Relaxed structures: La5As4Bi

Films of La5As4Bi with (11-20) faces were cut to different thicknesses. Each has the bulk's composition, and bare surfaces. Indices refer to the conventional cell of the ordered crystal (R-3m). On the cubic axes of the simpler crystal in which As and Bi aren't told apart, (11-20) is of the type {110}. The in-plane lattice was held at the bulk's, and all atoms relaxed.

The (11-20) surface of La5As4Bi (R-3m), 4.4 Å film, relaxed in r2SCAN:
20
Lattice="18.4329 -0.0197 0 -1.0587 7.6074 0 0 0 15.1787" pbc="T T F"
Bi 9.216 -0.01 6.155
La 14.709 0.689 6.684
As 1.607 1.559 6.656
La 6.932 2.467 6.716
As 12.563 2.928 6.728
La -0.529 3.804 6.727
As 4.811 4.66 6.728
La 10.443 5.12 6.716
As 15.767 6.029 6.656
La 2.666 6.899 6.684
La 0 0 8.452
As 5.341 0.856 8.451
La 10.972 1.317 8.463
As 16.296 2.225 8.523
La 3.195 3.095 8.495
La 14.179 4.493 8.495
As 1.078 5.363 8.523
La 6.402 6.271 8.463
As 12.034 6.731 8.451
Bi 8.687 3.794 9.023

The (11-20) surface of La5As4Bi (R-3m), 4.4 Å film, relaxed in PBEsol:
20
Lattice="18.2518 0.0001 0 -1.0403 7.4751 0 0 0 15.1787" pbc="T T F"
Bi 9.126 0 6.178
La 14.566 0.682 6.662
As 1.593 1.539 6.687
La 6.868 2.461 6.69
La -0.52 3.738 6.703
La 10.344 5.014 6.69
As 15.618 5.936 6.687
La 2.646 6.794 6.662
As 12.444 2.866 6.762
As 4.768 4.609 6.762
As 5.288 0.872 8.417
As 11.924 6.603 8.417
La 0 0 8.476
La 10.864 1.277 8.489
As 16.138 2.199 8.492
La 3.166 3.056 8.517
La 14.046 4.419 8.517
As 1.073 5.277 8.492
La 6.347 6.199 8.489
Bi 8.606 3.738 9.001

The (11-20) surface of La5As4Bi (R-3m), 6.5 Å film, relaxed in r2SCAN:
30
Lattice="18.4329 -0.0197 0 -1.0587 7.6074 0 0 0 17.3574" pbc="T T F"
Bi 9.216 -0.01 6.129
As 1.608 1.553 6.539
La 6.765 2.431 6.53
La 10.609 5.157 6.53
As 15.766 6.035 6.539
La 14.743 0.673 6.649
As 12.589 2.906 6.562
La -0.529 3.804 6.636
As 4.785 4.682 6.562
La 2.632 6.914 6.649
La 0 0 8.679
As 5.334 0.852 8.679
La 11.005 1.419 8.679
As 16.321 2.236 8.679
La 3.166 3.095 8.679
Bi 8.687 3.794 8.679
La 14.208 4.493 8.679
As 1.053 5.351 8.679
La 6.369 6.169 8.679
As 12.041 6.736 8.679
La 14.743 0.673 10.708
La -0.529 3.804 10.722
La 2.632 6.914 10.708
As 1.608 1.553 10.818
La 6.765 2.431 10.828
As 12.589 2.906 10.795
As 4.785 4.682 10.795
La 10.609 5.157 10.828
As 15.766 6.035 10.818
Bi 9.216 -0.01 11.228

The (11-20) surface of La5As4Bi (R-3m), 6.5 Å film, relaxed in PBEsol:
30
Lattice="18.2518 0.0001 0 -1.0403 7.4751 0 0 0 17.3574" pbc="T T F"
Bi 9.126 0 6.174
As 1.594 1.531 6.579
La 6.703 2.372 6.558
As 12.459 2.863 6.598
As 4.753 4.612 6.598
La 10.509 5.103 6.558
As 15.618 5.944 6.579
La 14.598 0.679 6.669
La -0.52 3.738 6.663
La 2.613 6.796 6.669
La 0 0 8.679
As 5.277 0.84 8.679
La 10.901 1.406 8.679
As 16.159 2.212 8.679
La 3.141 3.048 8.679
Bi 8.606 3.738 8.679
La 14.071 4.427 8.679
As 1.052 5.263 8.679
La 6.311 6.069 8.679
As 11.935 6.636 8.679
La 14.598 0.679 10.688
La -0.52 3.738 10.695
La 2.613 6.796 10.688
As 1.594 1.531 10.778
La 6.703 2.372 10.799
As 12.459 2.863 10.759
As 4.753 4.612 10.759
La 10.509 5.103 10.799
As 15.618 5.944 10.778
Bi 9.126 0 11.183

The (11-20) surface of La5As4Bi (R-3m), 8.7 Å film, relaxed in r2SCAN:
40
Lattice="18.4329 -0.0197 0 -1.0587 7.6074 0 0 0 19.536" pbc="T T F"
Bi 9.216 -0.01 6.123
La 6.814 2.374 6.519
La 10.56 5.214 6.519
As 1.599 1.543 6.609
As 12.636 2.977 6.582
As 4.739 4.61 6.582
As 15.776 6.045 6.609
La 14.723 0.696 6.664
La -0.529 3.804 6.668
La 2.652 6.892 6.664
La 11.003 1.446 8.491
La 6.371 6.142 8.491
La 0 0 8.571
As 5.349 0.823 8.568
As 16.308 2.247 8.588
La 3.193 3.074 8.586
Bi 8.687 3.794 8.607
La 14.181 4.514 8.586
As 1.066 5.341 8.588
As 12.025 6.765 8.568
Bi 9.216 -0.01 10.929
La 14.711 0.71 10.95
As 1.596 1.537 10.948
As 15.779 6.05 10.948
La 2.664 6.878 10.95
La 6.901 2.338 11.045
As 12.554 2.961 10.968
La -0.529 3.804 10.965
As 4.82 4.627 10.968
La 10.474 5.25 11.045
La 0 0 12.868
As 16.305 2.241 12.927
La 3.181 3.088 12.872
La 14.193 4.5 12.872
As 1.069 5.346 12.927
As 5.268 0.807 12.954
La 11.089 1.41 13.017
La 6.285 6.177 13.017
As 12.106 6.781 12.954
Bi 8.687 3.794 13.413

The (11-20) surface of La5As4Bi (R-3m), 8.7 Å film, relaxed in PBEsol:
40
Lattice="18.2518 0.0001 0 -1.0403 7.4751 0 0 0 19.536" pbc="T T F"
Bi 9.126 0 6.201
La 6.733 2.343 6.55
La 10.478 5.132 6.55
As 12.515 2.927 6.629
As 4.696 4.548 6.629
La 14.583 0.691 6.698
As 1.585 1.523 6.666
La -0.52 3.738 6.701
As 15.626 5.952 6.666
La 2.628 6.785 6.698
La 10.91 1.433 8.548
La 6.301 6.042 8.548
La 0 0 8.618
As 5.296 0.825 8.602
As 16.151 2.221 8.613
La 3.162 3.033 8.631
Bi 8.606 3.738 8.614
La 14.049 4.442 8.631
As 1.061 5.254 8.613
As 11.915 6.65 8.602
Bi 9.126 0 10.922
La 14.57 0.704 10.905
As 1.581 1.516 10.923
As 12.435 2.913 10.934
La -0.52 3.738 10.918
As 4.776 4.562 10.934
As 15.63 5.959 10.923
La 2.642 6.771 10.905
La 6.821 2.305 10.988
La 10.39 5.17 10.988
La 0 0 12.835
La 3.148 3.047 12.838
La 14.063 4.428 12.838
As 5.216 0.811 12.907
As 16.147 2.214 12.87
As 1.065 5.261 12.87
As 11.995 6.664 12.907
La 10.998 1.394 12.986
La 6.213 6.081 12.986
Bi 8.606 3.738 13.336
